Relaxed structures from a DFT study of O at the (11-22)[1-100] symmetric tilt grain boundary in hcp Ru

They can include metastable forms and reference structures, such as a clean host or a free molecule. Learned potentials proposed many of the starting structures, and made any amorphous part.

A bicrystal and its third vector (ORu176), relaxed in r2SCAN:
177
Lattice="9.3673 5.0477 0 0 10.0955 0 0 0 25.4276" pbc="T T T"
Ru 0.766 2.329 0
Ru 1.582 4.85 0
Ru 6.264 4.852 0
Ru 0.764 7.377 0
Ru 5.449 7.377 0
Ru 1.581 9.9 0
Ru 6.265 9.898 0
Ru 5.448 12.424 0
Ru 3.112 3.063 1.25
Ru 3.918 5.586 1.249
Ru 8.601 5.588 1.249
Ru 3.112 8.111 1.25
Ru 7.797 8.111 1.25
Ru 3.917 10.635 1.249
Ru 8.601 10.636 1.249
Ru 7.795 13.159 1.25
Ru 1.583 1.248 2.323
Ru 0.764 3.773 2.324
Ru 5.448 3.772 2.324
Ru 1.582 6.296 2.323
Ru 6.266 6.296 2.323
Ru 0.765 8.82 2.324
Ru 5.447 8.82 2.323
Ru 6.266 11.343 2.323
Ru 3.12 4.495 3.506
Ru 7.805 4.494 3.507
Ru 3.908 7.018 3.505
Ru 8.593 7.02 3.503
Ru 3.12 9.542 3.506
Ru 7.803 9.542 3.506
Ru 3.909 12.066 3.505
Ru 8.592 12.066 3.506
Ru 1.561 2.692 4.622
Ru 0.783 5.215 4.623
Ru 5.469 5.214 4.622
Ru 1.562 7.734 4.625
Ru 6.245 7.74 4.624
Ru 0.784 10.265 4.621
Ru 5.467 10.264 4.623
Ru 6.247 12.785 4.624
Ru 3.909 3.431 5.783
Ru 3.124 5.953 5.784
Ru 7.805 5.956 5.783
Ru 3.908 8.475 5.785
Ru 8.592 8.483 5.783
Ru 3.123 11 5.785
Ru 7.807 11 5.788
Ru 8.592 13.525 5.786
Ru 0.779 1.614 6.905
Ru 1.568 4.132 6.898
Ru 6.249 4.14 6.906
Ru 0.781 6.666 6.907
Ru 5.465 6.664 6.906
Ru 1.561 9.185 6.907
Ru 6.25 9.184 6.905
Ru 5.465 11.711 6.906
Ru 3.128 2.357 8.063
Ru 3.905 4.881 8.063
Ru 8.59 4.878 8.06
Ru 3.126 7.405 8.072
Ru 7.811 7.401 8.069
Ru 3.908 9.926 8.067
Ru 8.588 9.93 8.073
Ru 7.813 12.45 8.073
Ru 0.78 3.079 9.183
Ru 5.456 3.074 9.187
Ru 1.56 5.595 9.182
Ru 6.258 5.599 9.183
Ru 0.784 8.128 9.198
Ru 5.461 8.123 9.189
Ru 1.578 10.648 9.164
Ru 6.25 10.644 9.192
Ru 7.783 13.906 10.35
Ru 3.111 3.778 10.376
Ru 3.936 6.314 10.374
Ru 8.582 6.336 10.364
Ru 7.788 8.843 10.384
Ru 3.123 8.858 10.361
Ru 3.902 11.361 10.361
Ru 8.611 11.366 10.378
Ru 1.679 6.899 11.41
Ru 0.783 9.684 11.379
Ru 6.23 12.057 11.421
Ru 1.576 2.001 11.464
Ru 0.766 4.486 11.457
Ru 5.46 4.5 11.45
Ru 6.248 7.035 11.453
Ru 5.436 9.555 11.451
Ru 3.939 2.71 12.715
Ru 3.151 5.184 12.715
Ru 7.745 5.285 12.715
Ru 3.937 7.736 12.715
Ru 8.587 7.771 12.716
O 0.796 8.165 12.714
Ru 3.126 10.3 12.715
Ru 7.745 10.27 12.714
Ru 8.246 12.817 12.714
Ru 1.579 2.004 13.965
Ru 0.766 4.486 13.971
Ru 5.46 4.5 13.977
Ru 1.681 6.9 14.019
Ru 6.249 7.037 13.975
Ru 5.436 9.554 13.977
Ru 0.785 9.685 14.049
Ru 6.232 12.058 14.007
Ru 7.788 8.842 15.046
Ru 3.111 3.779 15.055
Ru 3.937 6.315 15.054
Ru 8.583 6.335 15.064
Ru 3.124 8.858 15.069
Ru 3.903 11.361 15.067
Ru 8.611 11.366 15.051
Ru 7.782 13.906 15.08
Ru 0.78 3.079 16.246
Ru 5.456 3.074 16.242
Ru 1.56 5.595 16.246
Ru 6.258 5.599 16.246
Ru 0.784 8.128 16.231
Ru 5.46 8.123 16.24
Ru 6.25 10.644 16.236
Ru 1.579 10.648 16.264
Ru 3.127 2.358 17.365
Ru 3.906 4.883 17.365
Ru 8.591 4.879 17.368
Ru 3.126 7.406 17.355
Ru 7.81 7.402 17.359
Ru 3.91 9.929 17.361
Ru 8.59 9.932 17.354
Ru 7.813 12.451 17.355
Ru 0.779 1.615 18.524
Ru 1.568 4.134 18.53
Ru 6.249 4.143 18.523
Ru 0.781 6.667 18.522
Ru 5.466 6.665 18.522
Ru 1.561 9.187 18.521
Ru 6.25 9.187 18.524
Ru 5.465 11.712 18.523
Ru 3.91 3.432 19.644
Ru 3.124 5.952 19.643
Ru 7.805 5.956 19.645
Ru 3.909 8.475 19.642
Ru 8.593 8.483 19.644
Ru 3.123 11 19.643
Ru 7.807 11 19.641
Ru 8.593 13.525 19.641
Ru 1.562 2.692 20.807
Ru 0.783 5.215 20.807
Ru 5.468 5.214 20.806
Ru 1.564 7.734 20.804
Ru 6.246 7.741 20.805
Ru 0.784 10.264 20.807
Ru 5.466 10.263 20.806
Ru 6.248 12.786 20.805
Ru 3.12 4.496 21.922
Ru 7.805 4.496 21.92
Ru 3.91 7.019 21.922
Ru 8.595 7.021 21.924
Ru 3.12 9.544 21.922
Ru 7.804 9.544 21.922
Ru 3.911 12.068 21.922
Ru 8.594 12.067 21.922
Ru 1.583 1.25 23.104
Ru 0.764 3.774 23.104
Ru 5.449 3.774 23.104
Ru 1.582 6.299 23.104
Ru 6.266 6.298 23.104
Ru 0.765 8.821 23.104
Ru 5.447 8.822 23.105
Ru 6.267 11.345 23.103
Ru 3.112 3.063 24.178
Ru 3.918 5.586 24.179
Ru 8.601 5.588 24.179
Ru 3.112 8.111 24.178
Ru 7.797 8.111 24.178
Ru 3.917 10.635 24.178
Ru 8.601 10.636 24.179
Ru 7.795 13.159 24.178

A bicrystal and its third vector (ORu44), relaxed in r2SCAN:
45
Lattice="4.6836 0 -0.0001 0 5.0477 0 -0.0003 -0.0002 25.5912" pbc="T T T"
Ru 0.766 2.338 0
Ru 1.579 4.856 0
Ru 3.918 0.544 1.25
Ru 3.112 3.066 1.251
Ru 1.582 1.252 2.323
Ru 0.766 3.776 2.326
Ru 3.91 1.974 3.505
Ru 3.121 4.498 3.508
Ru 0.785 0.171 4.621
Ru 1.562 2.692 4.627
Ru 3.125 0.907 5.783
Ru 3.912 3.436 5.785
Ru 0.782 1.623 6.907
Ru 1.564 4.14 6.901
Ru 3.132 2.362 8.074
Ru 3.907 4.891 8.06
Ru 1.576 0.561 9.169
Ru 0.775 3.094 9.191
Ru 3.886 1.274 10.37
Ru 3.116 3.797 10.383
Ru 1.621 1.892 11.442
Ru 0.766 4.609 11.386
Ru 3.054 0.138 12.796
Ru 3.677 2.597 12.796
O 0.832 3.187 12.796
Ru 1.62 1.892 14.15
Ru 0.765 4.609 14.206
Ru 3.885 1.274 15.223
Ru 3.115 3.797 15.209
Ru 1.575 0.56 16.423
Ru 0.775 3.094 16.401
Ru 3.132 2.362 17.518
Ru 3.907 4.891 17.532
Ru 0.781 1.623 18.685
Ru 1.564 4.139 18.691
Ru 3.124 0.907 19.809
Ru 3.911 3.436 19.807
Ru 0.784 0.171 20.971
Ru 1.561 2.692 20.965
Ru 3.909 1.974 22.087
Ru 3.12 4.498 22.084
Ru 1.582 1.252 23.269
Ru 0.766 3.776 23.266
Ru 3.917 0.544 24.342
Ru 3.111 3.066 24.341
